Relaxed structures: In0.5Al0.0625Ga0.4375As/GaAs0.4375Sb0.5625 on InP(001)

Each layer is strained to the substrate's lattice, and an alloy is one quasirandom cell.

A superlattice of the two layers (AlAs33Ga33In14Sb15), relaxed in r2SCAN:
96
Lattice="8.3226 0 0 0 8.3226 0 0 0 35.3265" pbc="T T T"
In 0.042 4.112 0.7
Ga 4.109 4.177 0.728
In 0.023 0.039 0.755
In 4.148 8.309 0.841
As 6.138 4.151 2.1
As 2.177 4.235 2.235
As 6.271 0.019 2.308
As 2.061 8.235 2.383
Ga 2.103 6.193 3.733
In 6.223 6.183 3.741
In 2.117 2.117 3.784
In 6.195 2.148 3.776
As 0.109 6.125 5.152
As 4.055 6.233 5.233
As 8.317 2.196 5.277
As 4.157 2.081 5.39
Ga 4.129 4.199 6.649
In 0.029 8.288 6.647
Ga 0.039 4.199 6.65
Ga 4.122 8.278 6.655
As 6.243 4.273 7.938
As 2.088 4.168 8.044
As 6.13 8.215 8.047
As 2.185 0.003 8.151
Ga 2.124 2.126 9.45
In 6.208 2.12 9.44
Ga 2.118 6.208 9.437
Al 6.207 6.206 9.425
As 8.321 6.233 10.693
As 0.112 2.085 10.825
As 4.164 6.125 10.822
As 4.055 2.199 10.946
In 0.027 4.208 12.334
In 0.054 8.271 12.31
In 4.119 8.283 12.31
Ga 4.122 4.208 12.359
As 6.142 4.175 13.751
As 6.247 8.317 13.781
As 2.169 4.287 13.85
As 2.089 8.198 13.929
In 2.093 2.101 15.292
In 6.225 2.081 15.309
In 6.209 6.25 15.34
Ga 2.116 6.223 15.366
As 0.007 2.082 16.844
As 0.096 6.245 16.771
As 4.149 2.06 16.879
As 4.068 6.254 16.864
Ga 0.012 4.185 18.122
Ga 4.068 0.012 18.25
Ga 4.154 4.144 18.177
Ga 0.087 8.308 18.175
As 2.051 0.026 19.658
Sb 2.061 4.148 19.687
Sb 6.267 4.161 19.703
Sb 6.265 8.316 19.697
Ga 2.072 6.35 21.07
Ga 2.007 1.987 21.154
Ga 6.243 6.242 21.249
Ga 6.351 2.074 21.279
As 0.067 2.059 22.662
Sb 4.129 2.061 22.693
Sb 0.06 6.253 22.706
Sb 4.094 6.259 22.706
Ga 0.098 0.111 24.148
Ga 0.113 4.042 24.129
Ga 4.038 4.154 24.244
Ga 4.053 0.004 24.27
Sb 6.274 0.031 25.638
Sb 6.273 4.13 25.642
As 2.037 0.032 25.65
As 2.036 4.125 25.652
Ga 1.984 6.243 26.969
Ga 2.064 2.076 27.059
Ga 6.367 6.257 27.144
Ga 6.246 2.064 27.231
As 0.045 2.062 28.502
As 4.107 2.058 28.48
As 0.065 6.266 28.509
Sb 4.125 6.251 28.503
Ga 0.034 4.157 29.807
Ga 0.099 0.013 29.917
Ga 4.139 4.033 29.903
Ga 4.047 0.116 29.976
Sb 6.246 0.05 31.407
As 2.06 0.058 31.419
Sb 2.053 4.133 31.418
Sb 6.278 4.103 31.379
Ga 2.101 6.349 32.795
Ga 1.982 2.005 32.94
Ga 6.209 6.228 32.862
Ga 6.351 2.084 33.045
Sb 0.013 6.264 34.321
As 0.042 2.051 34.427
Sb 4.136 6.201 34.416
Sb 4.129 2.127 34.456
